Relaxed structures from a DFT study of these cases:
- P in place of one Al atom in the top plane of the Al-terminated NiAl(100) surface
- P in place of one Al atom 2.9 Å below the Al-terminated NiAl(100) surface
- P in place of one Al atom 5.7 Å below the Al-terminated NiAl(100) surface

They can include metastable forms, forms that only their symmetry keeps from distorting, and reference structures, such as a clean host or a free molecule. Many lattices were held, and may come from another functional. Learned potentials proposed many of the starting structures, and made any amorphous part.

A slab (39 Al, 32 Ni and 1 P atoms), relaxed in rev-vdW-DF2 with the first 24 atoms held:
72
Lattice="8.1419 0 0 0 8.1419 0 0 0 25" pbc="T T F"
Al 2.035 0 5.5
Al 6.106 0 5.5
Al 0 2.035 5.5
Al 4.071 2.035 5.5
Al 2.035 4.071 5.5
Al 6.106 4.071 5.5
Al 0 6.106 5.5
Al 4.071 6.106 5.5
Ni 0 0 6.939
Ni 4.071 0 6.939
Ni 2.035 2.035 6.939
Ni 6.106 2.035 6.939
Ni 0 4.071 6.939
Ni 4.071 4.071 6.939
Ni 2.035 6.106 6.939
Ni 6.106 6.106 6.939
Al 2.035 0 8.379
Al 6.106 0 8.379
Al 0 2.035 8.379
Al 4.071 2.035 8.379
Al 2.035 4.071 8.379
Al 6.106 4.071 8.379
Al 0 6.106 8.379
Al 4.071 6.106 8.379
Ni 2.032 2.035 9.838
Ni 6.11 2.035 9.838
Ni 0 4.072 9.835
Ni 4.071 4.075 9.837
Ni 2.034 6.106 9.835
Ni 6.108 6.106 9.835
Ni 0 8.14 9.835
Ni 4.071 8.138 9.837
Al 0 2.035 11.261
Al 4.071 2.036 11.254
Al 2.033 4.073 11.258
Al 6.108 4.073 11.258
Al 0 6.106 11.256
Al 4.071 6.107 11.261
Al 2.034 8.139 11.259
Al 6.109 8.14 11.258
Ni 2.029 2.035 12.666
Ni 6.112 2.035 12.666
Ni 0 4.077 12.694
Ni 4.071 4.078 12.666
Ni 2.029 6.106 12.694
Ni 6.113 6.106 12.693
Ni 0 8.135 12.693
Ni 4.071 8.136 12.666
Al 2.037 0.001 14.121
Al 6.105 0.001 14.121
Al 0 2.034 14.143
Al 4.071 2.036 14.104
Al 2.037 4.069 14.12
Al 6.104 4.07 14.121
Al 0 6.106 14.136
Al 4.072 6.107 14.144
Ni 4.072 0.009 15.572
Ni 2.043 2.035 15.572
Ni 6.098 2.035 15.57
Ni 4.07 4.064 15.574
Ni 8.141 4.103 15.66
Ni 2.001 6.106 15.662
Ni 6.143 6.106 15.667
Ni 0.001 8.104 15.664
P 0.002 6.103 16.878
Al 2.065 0.028 16.981
Al 6.079 0.03 16.982
Al 0 2.033 16.993
Al 4.07 2.036 16.969
Al 2.061 4.042 16.981
Al 6.078 4.04 16.981
Al 4.071 6.107 16.993

A slab (39 Al, 32 Ni and 1 P atoms), relaxed in rev-vdW-DF2 with the first 24 atoms held:
72
Lattice="8.1419 0 0 0 8.1419 0 0 0 25" pbc="T T F"
Al 2.035 0 5.5
Al 6.106 0 5.5
Al 0 2.035 5.5
Al 4.071 2.035 5.5
Al 2.035 4.071 5.5
Al 6.106 4.071 5.5
Al 0 6.106 5.5
Al 4.071 6.106 5.5
Ni 0 0 6.939
Ni 4.071 0 6.939
Ni 2.035 2.035 6.939
Ni 6.106 2.035 6.939
Ni 0 4.071 6.939
Ni 4.071 4.071 6.939
Ni 2.035 6.106 6.939
Ni 6.106 6.106 6.939
Al 2.035 0 8.379
Al 6.106 0 8.379
Al 0 2.035 8.379
Al 4.071 2.035 8.379
Al 2.035 4.071 8.379
Al 6.106 4.071 8.379
Al 0 6.106 8.379
Al 4.071 6.106 8.379
Ni 0 0 9.817
Ni 2.028 2.032 9.836
Ni 6.114 2.032 9.836
Ni 0 4.074 9.834
Ni 2.029 6.11 9.841
Ni 6.113 6.11 9.841
Ni 4.071 8.139 9.833
Ni 4.071 4.072 9.85
Al 2.021 0 11.271
Al 6.121 0 11.271
Al 0 2.031 11.277
Al 4.071 2.029 11.257
Al 2.023 4.073 11.265
Al 6.119 4.073 11.265
Al 0 6.118 11.284
Al 4.071 6.11 11.263
Ni 4.071 4.062 12.647
Ni 4.071 0.003 12.668
Ni 2.034 2.025 12.692
Ni 6.108 2.025 12.691
Ni 0 4.077 12.71
Ni 2.027 6.118 12.7
Ni 6.115 6.118 12.7
Ni 0 0.005 12.757
Al 4.071 2.003 14.134
Al 2.027 4.063 14.118
Al 6.115 4.063 14.119
Al 4.071 6.12 14.12
Al 2.053 0.004 14.166
Al 6.089 0.004 14.166
Al 0 2.059 14.179
Al 0 6.122 14.237
Ni 4.071 4.05 15.494
Ni 0 0.061 15.607
Ni 2.059 2.035 15.634
Ni 6.083 2.035 15.634
Ni 0 4.11 15.642
Ni 2.099 6.081 15.562
Ni 6.042 6.081 15.562
Ni 4.071 8.108 15.777
Al 4.071 2.079 16.979
Al 2.051 4.111 16.956
Al 6.091 4.112 16.956
Al 4.071 6.014 17.012
Al 1.986 8.045 17.007
Al 6.157 8.044 17.007
Al 0 2.185 17.063
P 0 0.209 18.296

A slab (39 Al, 32 Ni and 1 P atoms), relaxed in rev-vdW-DF2 with the first 24 atoms held:
72
Lattice="8.1419 0 0 0 8.1419 0 0 0 25" pbc="T T F"
Al 2.035 0 5.5
Al 6.106 0 5.5
Al 0 2.035 5.5
Al 4.071 2.035 5.5
Al 2.035 4.071 5.5
Al 6.106 4.071 5.5
Al 0 6.106 5.5
Al 4.071 6.106 5.5
Ni 0 0 6.939
Ni 4.071 0 6.939
Ni 2.035 2.035 6.939
Ni 6.106 2.035 6.939
Ni 0 4.071 6.939
Ni 4.071 4.071 6.939
Ni 2.035 6.106 6.939
Ni 6.106 6.106 6.939
Al 2.035 0 8.379
Al 6.106 0 8.379
Al 0 2.035 8.379
Al 4.071 2.035 8.379
Al 2.035 4.071 8.379
Al 6.106 4.071 8.379
Al 0 6.106 8.379
Al 4.071 6.106 8.379
Ni 4.071 0.011 9.836
Ni 2.041 2.035 9.834
Ni 6.101 2.036 9.834
Ni 0 4.077 9.834
Ni 4.071 4.06 9.836
Ni 2.025 6.106 9.836
Ni 6.118 6.106 9.836
Ni 0 8.136 9.834
Al -0.001 2.036 11.205
Al 4.072 6.106 11.237
Al 2.028 0.007 11.256
Al 6.113 0.007 11.256
Al 4.07 2.035 11.277
Al 2.028 4.063 11.256
Al 6.114 4.064 11.256
Al 0.001 6.107 11.277
Ni 4.071 4.082 12.649
Ni 2.049 6.106 12.648
Ni 6.096 6.107 12.649
Ni 4.07 8.13 12.649
Ni 0 0.066 12.732
Ni 1.968 2.035 12.732
Ni 6.169 2.036 12.732
Ni 0 4.006 12.732
Al 4.068 2.034 14.12
P 8.135 2.037 14.091
Al 2.102 4.138 14.119
Al 6.042 4.136 14.118
Al 0.005 6.107 14.12
Al 4.073 6.106 14.138
Al 2.101 8.074 14.119
Al 6.04 8.078 14.118
Ni 8.139 0.105 15.442
Ni 1.924 2.034 15.438
Ni 6.201 2.037 15.448
Ni 0 3.97 15.445
Ni 4.071 0.002 15.692
Ni 4.074 4.065 15.689
Ni 2.042 6.105 15.696
Ni 6.12 6.108 15.685
Al 4.063 2.035 16.944
Al 0.007 6.108 16.944
Al 1.974 0.06 16.955
Al 6.166 0.058 16.957
Al 1.978 4.008 16.956
Al 6.168 4.015 16.957
Al 4.083 6.104 16.978
Al 8.138 2.036 17.105

A slab (39 Al, 32 Ni and 1 P atoms), relaxed in rev-vdW-DF2 with the first 24 atoms held:
72
Lattice="8.1419 0 0 0 8.1419 0 0 0 25" pbc="T T F"
Al 2.035 0 5.5
Al 6.106 0 5.5
Al 0 2.035 5.5
Al 4.071 2.035 5.5
Al 2.035 4.071 5.5
Al 6.106 4.071 5.5
Al 0 6.106 5.5
Al 4.071 6.106 5.5
Ni 0 0 6.939
Ni 4.071 0 6.939
Ni 2.035 2.035 6.939
Ni 6.106 2.035 6.939
Ni 0 4.071 6.939
Ni 4.071 4.071 6.939
Ni 2.035 6.106 6.939
Ni 6.106 6.106 6.939
Al 2.035 0 8.379
Al 6.106 0 8.379
Al 0 2.035 8.379
Al 4.071 2.035 8.379
Al 2.035 4.071 8.379
Al 6.106 4.071 8.379
Al 0 6.106 8.379
Al 4.071 6.106 8.379
Ni 2.035 2.028 9.82
Ni 4.078 4.071 9.819
Ni 8.134 4.071 9.819
Ni 2.035 6.114 9.82
Ni 4.143 0 9.886
Ni 8.069 0 9.886
Ni 6.106 1.963 9.886
Ni 6.106 6.178 9.886
Al 2.035 0 11.243
Al 0.04 2.077 11.242
Al 4.03 2.077 11.242
Al 2.035 4.071 11.244
Al 6.106 4.07 11.243
Al 0.04 6.064 11.242
Al 4.03 6.064 11.242
P 6.107 8.14 11.232
Ni 4.165 -0.001 12.588
Ni 6.106 1.941 12.589
Ni 6.106 6.199 12.589
Ni 8.048 8.141 12.589
Ni 2.035 2.026 12.67
Ni 4.079 4.07 12.67
Ni 8.132 4.07 12.67
Ni 2.035 6.115 12.67
Al 4.089 2.016 14.098
Al 8.124 2.016 14.098
Al 2.035 4.07 14.094
Al 6.106 4.069 14.079
Al 4.089 6.124 14.098
Al 8.123 6.123 14.098
Al 2.035 8.141 14.078
Al 6.106 8.141 14.17
Ni 2.036 2.026 15.548
Ni 4.077 4.07 15.547
Ni 8.134 4.069 15.549
Ni 2.034 6.112 15.547
Ni 6.106 2.033 15.63
Ni 6.105 6.106 15.632
Ni 4.071 8.141 15.631
Ni 8.141 8.14 15.629
Al 0.022 2.055 16.949
Al 4.049 2.056 16.949
Al 2.035 4.068 16.936
Al 6.105 4.068 16.944
Al 0.021 6.083 16.949
Al 4.048 6.083 16.949
Al 2.034 8.139 16.943
Al 6.107 8.141 16.987
